Relaxed structures: Pbcn W2C(101) on P42/nmc ZrO2(101)

1 cell of W2C(101) on 2 of ZrO2(101), with [010] along [10-1]; the film is strained by +4.3% and +2.6% in the plane and −2.4% along its normal. The learned potential PET-MAD placed the film on the substrate, for up to three pairs of terminations. DFT then relaxed up to 6 Å on each side of the interface, with the rest of the substrate held and the rest of the film rigid, and the same atoms of each slab alone.

The interface (14 C, 56 O, 28 W and 28 Zr atoms), relaxed in r2SCAN+rVV10:
126
Lattice="0 6.3232 0 -7.1917 0 0 0 0 44.8" pbc="T T F"
O -5.413 5.756 6.592
O -1.818 5.756 6.592
O -7.19 2.259 6.807
O -3.594 2.259 6.807
Zr -5.399 1.315 7.421
Zr -1.803 1.315 7.421
Zr -7.173 4.576 7.538
Zr -3.577 4.576 7.538
O -5.387 3.701 8.11
O -1.791 3.701 8.11
O -3.604 0.112 8.369
O -0.009 0.112 8.369
O -5.399 1.537 9.505
O -1.803 1.537 9.505
O -7.187 4.298 9.773
O -3.591 4.298 9.773
Zr -7.19 0.289 10.42
Zr -3.594 0.289 10.42
Zr -5.392 3.415 10.366
Zr -1.796 3.415 10.366
O -5.393 5.743 10.992
O -1.797 5.743 10.992
O -3.597 2.171 11.272
O -0.001 2.171 11.272
O -5.394 3.611 12.455
O -1.798 3.611 12.455
O -3.596 0.022 12.75
O 0 0.022 12.75
Zr -3.596 2.328 13.342
Zr 0 2.328 13.342
Zr -5.394 5.489 13.342
Zr -1.798 5.489 13.342
O -5.394 1.471 13.934
O -1.798 1.471 13.934
O -3.596 4.206 14.229
O 0 4.206 14.229
O -5.394 5.655 15.413
O -1.798 5.655 15.413
O -3.596 2.067 15.708
O 0 2.067 15.708
Zr -5.394 1.211 16.3
Zr -1.798 1.211 16.3
Zr -3.596 4.372 16.3
Zr 0 4.372 16.3
O -5.394 3.516 16.892
O -1.798 3.516 16.892
O -3.596 6.251 17.187
O 0 6.251 17.187
O -5.394 1.377 18.371
O -1.798 1.377 18.371
O -3.596 4.112 18.666
O 0 4.112 18.666
Zr -3.596 0.094 19.258
Zr 0 0.094 19.258
Zr -5.394 3.256 19.258
Zr -1.798 3.256 19.258
O -5.394 5.561 19.85
O -1.798 5.561 19.85
O -3.596 1.973 20.145
O 0 1.973 20.145
O -1.814 3.421 21.327
O -5.325 3.453 21.337
O -3.576 6.109 21.602
O -0.038 6.121 21.631
Zr -0.017 2.077 22.222
Zr -3.676 2.213 22.201
Zr -5.397 5.345 22.215
Zr -1.817 5.261 22.227
O -5.407 1.215 22.615
O -1.89 1.332 22.822
O -7.142 3.901 23.132
O -3.496 4.06 23.23
O -5.378 5.427 24.288
O -1.442 5.588 24.265
O -7.183 1.611 24.543
O -3.825 1.918 24.536
Zr -1.966 1.142 24.972
Zr -0.097 4.272 25.165
Zr -3.881 4.134 25.292
Zr -5.476 0.981 25.4
O -1.909 3.262 25.581
O -5.667 3.153 25.89
O -3.367 6.074 25.951
O -6.349 5.656 26.426
C -0.767 1.408 27.506
W -2.145 6.171 27.64
W -2.108 3.047 27.705
C -4.1 3.028 27.831
W -6.174 2.739 28.039
W -6.45 0.1 28.242
W -4.087 1.316 29.129
C -6.171 4.547 29.348
W -4.058 4.556 29.264
C -2.528 6.145 29.576
W -1.053 4.53 29.662
W -1.107 1.481 29.754
W -6.02 3.053 30.917
W -5.976 6.115 30.886
C -4.564 1.423 31.136
C -0.947 3.062 31.193
W -3.09 3.018 31.462
W -3.085 6.232 31.522
W -0.815 1.45 32.589
W -0.809 4.612 32.622
C -2.938 4.577 32.89
C -6.555 6.194 32.892
W -5.075 4.598 33.15
W -5.083 1.441 33.192
W -2.796 3.029 34.338
W -2.799 6.177 34.294
C -1.369 1.434 34.627
C -4.951 3.057 34.553
W -7.078 3.013 34.853
W -7.109 6.173 34.893
W -4.774 1.489 35.981
W -4.797 4.523 36.106
C -6.931 4.583 36.339
C -3.349 6.158 36.268
W -1.836 4.602 36.573
W -1.794 1.346 36.683
W -6.636 0.057 37.492
W -6.88 2.876 37.593
W -3.789 2.971 37.948
C -1.724 3.039 37.976
W -4.033 6.283 38.114
C -5.352 1.579 38.263

The strained slab of Pbcn W2C(101) alone (14 C and 28 W atoms), relaxed in r2SCAN+rVV10:
42
Lattice="0 6.3232 0 -7.1917 0 0 0 0 24" pbc="T T F"
C -0.552 1.544 6.585
W -1.842 6.228 6.778
W -2.13 2.935 6.948
C -4.189 3.003 6.882
W -6.206 2.832 7.263
W -6.435 0.017 7.391
W -4.105 1.271 8.198
W -4.086 4.544 8.3
C -6.192 4.529 8.526
C -2.557 6.115 8.612
W -1.122 4.482 8.796
W -1.111 1.428 8.883
W -6.023 2.969 10.013
W -6.015 6.133 9.978
C -4.554 1.374 10.231
C -0.958 3.013 10.321
W -3.098 2.965 10.575
W -3.089 6.16 10.595
W -0.814 1.399 11.696
W -0.807 4.561 11.729
C -2.937 4.527 11.997
C -6.554 6.143 11.999
W -5.082 1.39 12.299
W -5.073 4.548 12.257
W -2.795 2.979 13.445
W -2.797 6.127 13.401
C -1.367 1.383 13.734
C -4.949 3.007 13.66
W -7.076 2.963 13.96
W -7.108 6.122 14
W -4.772 1.438 15.088
W -4.796 4.472 15.213
C -6.93 4.532 15.446
C -3.347 6.108 15.375
W -1.835 4.551 15.68
W -1.793 1.296 15.79
W -6.635 0.006 16.599
W -6.879 2.826 16.7
W -3.788 2.921 17.055
C -1.723 2.989 17.084
W -4.032 6.233 17.221
C -5.351 1.528 17.37

The interface (14 C, 56 O, 28 W and 28 Zr atoms), relaxed in r2SCAN+rVV10:
126
Lattice="0 6.3232 0 -7.1917 0 0 0 0 46.08" pbc="T T F"
O -5.413 5.756 7.01
O -1.818 5.756 7.01
O -7.19 2.259 7.225
O -3.594 2.259 7.225
Zr -5.399 1.315 7.839
Zr -1.803 1.315 7.839
Zr -7.173 4.576 7.956
Zr -3.577 4.576 7.956
O -5.387 3.701 8.528
O -1.791 3.701 8.528
O -3.604 0.112 8.787
O -0.009 0.112 8.787
O -5.399 1.537 9.924
O -1.803 1.537 9.924
O -7.187 4.298 10.191
O -3.591 4.298 10.191
Zr -7.19 0.289 10.838
Zr -3.594 0.289 10.838
Zr -5.392 3.415 10.784
Zr -1.796 3.415 10.784
O -5.393 5.743 11.41
O -1.797 5.743 11.41
O -3.597 2.171 11.69
O -0.001 2.171 11.69
O -5.394 3.611 12.873
O -1.798 3.611 12.873
O -3.596 0.022 13.168
O 0 0.022 13.168
Zr -3.596 2.328 13.76
Zr 0 2.328 13.76
Zr -5.394 5.489 13.76
Zr -1.798 5.489 13.76
O -5.394 1.471 14.352
O -1.798 1.471 14.352
O -3.596 4.206 14.647
O 0 4.206 14.647
O -5.394 5.655 15.831
O -1.798 5.655 15.831
O -3.596 2.067 16.126
O 0 2.067 16.126
Zr -5.394 1.211 16.718
Zr -1.798 1.211 16.718
Zr -3.596 4.372 16.718
Zr 0 4.372 16.718
O -5.394 3.516 17.31
O -1.798 3.516 17.31
O -3.596 6.251 17.605
O 0 6.251 17.605
O -5.394 1.377 18.789
O -1.798 1.377 18.789
O -3.596 4.112 19.084
O 0 4.112 19.084
Zr -3.596 0.094 19.676
Zr 0 0.094 19.676
Zr -5.394 3.256 19.676
Zr -1.798 3.256 19.676
O -5.394 5.561 20.268
O -1.798 5.561 20.268
O -3.596 1.973 20.563
O 0 1.973 20.563
O -1.843 3.406 21.749
O -5.308 3.456 21.732
O -3.573 6.126 22.042
O -0.04 6.168 22.057
Zr -0.015 2.06 22.633
Zr -3.68 2.19 22.627
Zr -1.812 5.262 22.589
Zr -5.369 5.333 22.7
O -5.402 1.201 23.081
O -1.883 1.415 23.336
O -7.093 3.981 23.408
O -3.664 4.011 23.66
O -1.57 5.578 24.558
O -5.397 5.448 24.91
O -7.174 1.816 24.955
O -3.774 1.792 25.176
Zr -0.013 4.202 25.412
Zr -1.858 1.067 25.485
Zr -3.841 4.045 25.792
O -1.855 3.378 25.899
Zr -5.548 1.028 25.991
O -5.648 3.152 26.384
O -0.263 6.066 26.572
O -3.082 5.883 26.7
W -1.576 4.744 27.676
W -6.465 6.05 28.439
W -6.385 2.988 28.498
C -4.973 4.574 28.536
C -1.331 2.944 28.608
W -3.569 6.094 28.91
W -3.451 3.104 29.065
W -1.136 1.499 30.065
W -1.08 4.51 30.159
C -3.291 1.37 30.289
C -6.868 6.167 30.419
W -5.425 1.431 30.573
W -5.425 4.538 30.666
W -3.172 2.934 31.796
W -3.16 6.149 31.756
C -5.296 2.921 32.09
C -1.737 4.562 32.122
W -0.248 2.958 32.351
W -0.265 6.132 32.394
W -5.144 1.368 33.528
W -5.15 4.53 33.494
C -0.081 1.403 33.795
C -3.699 6.109 33.797
W -2.218 1.382 34.055
W -2.226 4.539 34.097
W -7.146 6.114 35.172
W -7.158 2.92 35.258
C -2.099 2.944 35.51
C -5.715 4.527 35.504
W -4.214 2.966 35.752
W -4.263 6.143 35.788
W -1.854 4.612 36.942
W -1.895 1.382 36.998
C -4.073 1.357 37.221
C -0.466 6.155 37.308
W -6.231 1.354 37.4
W -6.135 4.645 37.515
W -3.808 5.849 38.352
W -4.108 2.989 38.48
C -6.133 2.907 38.84
W -1.014 3.073 38.781
C -2.597 4.352 39.038

The strained slab of Pbcn W2C(101) alone (14 C and 28 W atoms), relaxed in r2SCAN+rVV10:
42
Lattice="0 6.3232 0 -7.1917 0 0 0 0 25.6" pbc="T T F"
W -1.494 4.931 7.086
C -4.98 4.495 7.787
C -1.428 3.037 7.892
W -6.434 5.965 7.91
W -6.468 3.054 8.097
W -3.494 3.158 8.486
W -3.554 5.911 8.499
W -1.22 1.477 9.369
W -1.231 4.609 9.539
C -3.335 1.399 9.71
C -6.926 6.184 9.828
W -5.466 1.479 9.956
W -5.504 4.55 10.115
W -3.217 2.955 11.223
W -3.188 6.178 11.179
C -5.341 2.928 11.506
C -1.773 4.576 11.547
W -0.284 2.974 11.777
W -0.311 6.157 11.812
W -5.189 1.385 12.949
W -5.196 4.547 12.916
C -0.127 1.419 13.217
C -3.744 6.126 13.219
W -2.263 1.398 13.477
W -2.272 4.556 13.519
W -7.191 6.13 14.594
W -0.012 2.936 14.68
C -2.145 2.961 14.931
C -5.76 4.543 14.926
W -4.259 2.982 15.174
W -4.308 6.159 15.21
W -1.941 1.398 16.42
W -1.899 4.628 16.364
C -4.118 1.373 16.643
C -0.512 6.171 16.73
W -6.277 1.37 16.821
W -6.18 4.661 16.936
W -3.853 5.865 17.774
W -4.153 3.005 17.901
W -1.059 3.089 18.203
C -6.179 2.923 18.262
C -2.642 4.369 18.46

The interface (14 C, 56 O, 28 W and 28 Zr atoms), relaxed in r2SCAN+rVV10:
126
Lattice="0 6.3232 0 -7.1917 0 0 0 0 46.08" pbc="T T F"
O -5.413 5.756 6.984
O -1.818 5.756 6.984
O -7.19 2.259 7.2
O -3.594 2.259 7.2
Zr -5.399 1.315 7.814
Zr -1.803 1.315 7.814
Zr -7.173 4.576 7.93
Zr -3.577 4.576 7.93
O -5.387 3.701 8.502
O -1.791 3.701 8.502
O -3.604 0.112 8.761
O -0.009 0.112 8.761
O -5.399 1.537 9.898
O -1.803 1.537 9.898
O -7.187 4.298 10.166
O -3.591 4.298 10.166
Zr -7.19 0.289 10.813
Zr -3.594 0.289 10.813
Zr -5.392 3.415 10.758
Zr -1.796 3.415 10.758
O -5.393 5.743 11.385
O -1.797 5.743 11.385
O -3.597 2.171 11.665
O -0.001 2.171 11.665
O -5.394 3.611 12.848
O -1.798 3.611 12.848
O -3.596 0.022 13.143
O 0 0.022 13.143
Zr -3.596 2.328 13.735
Zr 0 2.328 13.735
Zr -5.394 5.489 13.735
Zr -1.798 5.489 13.735
O -5.394 1.471 14.327
O -1.798 1.471 14.327
O -3.596 4.206 14.622
O 0 4.206 14.622
O -5.394 5.655 15.806
O -1.798 5.655 15.806
O -3.596 2.067 16.101
O 0 2.067 16.101
Zr -5.394 1.211 16.693
Zr -1.798 1.211 16.693
Zr -3.596 4.372 16.693
Zr 0 4.372 16.693
O -5.394 3.516 17.285
O -1.798 3.516 17.285
O -3.596 6.251 17.58
O 0 6.251 17.58
O -5.394 1.377 18.764
O -1.798 1.377 18.764
O -3.596 4.112 19.058
O 0 4.112 19.058
Zr -3.596 0.094 19.651
Zr 0 0.094 19.651
Zr -5.394 3.256 19.651
Zr -1.798 3.256 19.651
O -5.394 5.561 20.242
O -1.798 5.561 20.242
O -3.596 1.973 20.537
O 0 1.973 20.537
O -5.429 3.441 21.741
O -1.81 3.421 21.721
O -3.572 6.095 22
O -0.01 6.165 22.021
Zr -3.541 2.143 22.603
Zr -7.156 2.199 22.611
Zr -5.397 5.335 22.564
Zr -1.784 5.286 22.676
O -5.302 1.284 23.129
O -1.803 1.239 23.221
O -0.147 4.053 23.541
O -3.555 3.968 23.588
O -5.488 5.461 24.586
O -7.102 1.758 24.688
O -1.914 5.503 24.894
O -3.5 1.803 25.102
Zr -5.341 1.031 25.51
Zr -1.573 1.119 25.5
Zr -7.127 4.479 25.643
Zr -3.593 4.092 25.668
O -5.485 3.204 26.014
O -1.6 3.23 26.034
O -7.086 0.056 26.463
O -4.3 5.766 26.697
C -3.556 2.951 27.962
C -7.016 4.364 28.002
W -1.537 3.109 28.112
W -5.562 2.869 28.192
W -5.73 6.027 28.256
W -3.54 4.706 29.32
W -3.432 1.411 29.423
C -2.031 6.162 29.532
C -5.608 1.388 29.574
W -0.562 1.351 29.831
W -0.549 4.744 29.897
W -5.433 6.188 31.011
W -5.428 2.952 31.068
C -0.356 2.963 31.277
C -3.983 4.56 31.297
W -2.472 2.955 31.519
W -2.545 6.138 31.641
W -0.237 1.421 32.747
W -0.197 4.553 32.701
C -2.345 1.451 33.019
C -5.962 6.158 33.021
W -4.482 1.43 33.28
W -4.49 4.588 33.322
W -2.219 6.186 34.425
W -2.212 2.991 34.467
C -4.361 2.966 34.711
C -0.753 4.593 34.678
W -6.492 2.986 35.013
W -6.514 6.176 35.05
W -4.217 4.571 36.097
W -4.239 1.509 36.274
C -2.796 6.223 36.4
C -6.371 1.409 36.54
W -1.313 4.613 36.667
W -1.289 1.502 36.79
W -6.23 3.173 37.742
W -6.154 5.939 37.756
W -3.236 3.054 38.157
C -1.094 3.008 38.289
C -4.699 4.531 38.338
W -3.251 6.012 38.322
W -1.011 4.883 39.105

The strained slab of Pbcn W2C(101) alone (14 C and 28 W atoms), relaxed in r2SCAN+rVV10:
42
Lattice="0 6.3232 0 -7.1917 0 0 0 0 25.6" pbc="T T F"
C -7.147 4.407 7.102
C -3.6 2.969 7.354
W -1.529 3.11 7.432
W -5.641 3.062 7.715
W -5.915 5.919 7.803
W -3.617 4.713 8.66
W -3.55 1.407 8.757
C -5.702 1.417 8.922
C -2.105 6.204 8.89
W -0.651 1.412 9.176
W -0.683 4.682 9.181
W -5.513 2.975 10.417
W -5.475 6.224 10.377
C -0.455 2.998 10.648
C -4.048 4.595 10.652
W -2.57 3.006 10.934
W -2.584 6.14 11.004
W -0.311 1.435 12.117
W -0.314 4.61 12.05
C -2.429 1.474 12.382
C -6.046 6.181 12.383
W -4.566 1.453 12.642
W -4.574 4.611 12.684
W -2.296 3.014 13.829
W -2.303 6.209 13.788
C -0.836 4.616 14.04
C -4.444 2.989 14.074
W -6.576 3.009 14.375
W -6.598 6.199 14.413
W -4.301 4.594 15.46
W -4.323 1.532 15.636
C -2.88 6.246 15.763
C -6.455 1.432 15.902
W -1.397 4.636 16.029
W -1.373 1.525 16.152
W -6.314 3.196 17.104
W -6.238 5.962 17.118
W -3.32 3.077 17.519
C -1.178 3.03 17.651
C -4.783 4.554 17.7
W -3.335 6.035 17.684
W -1.095 4.906 18.467
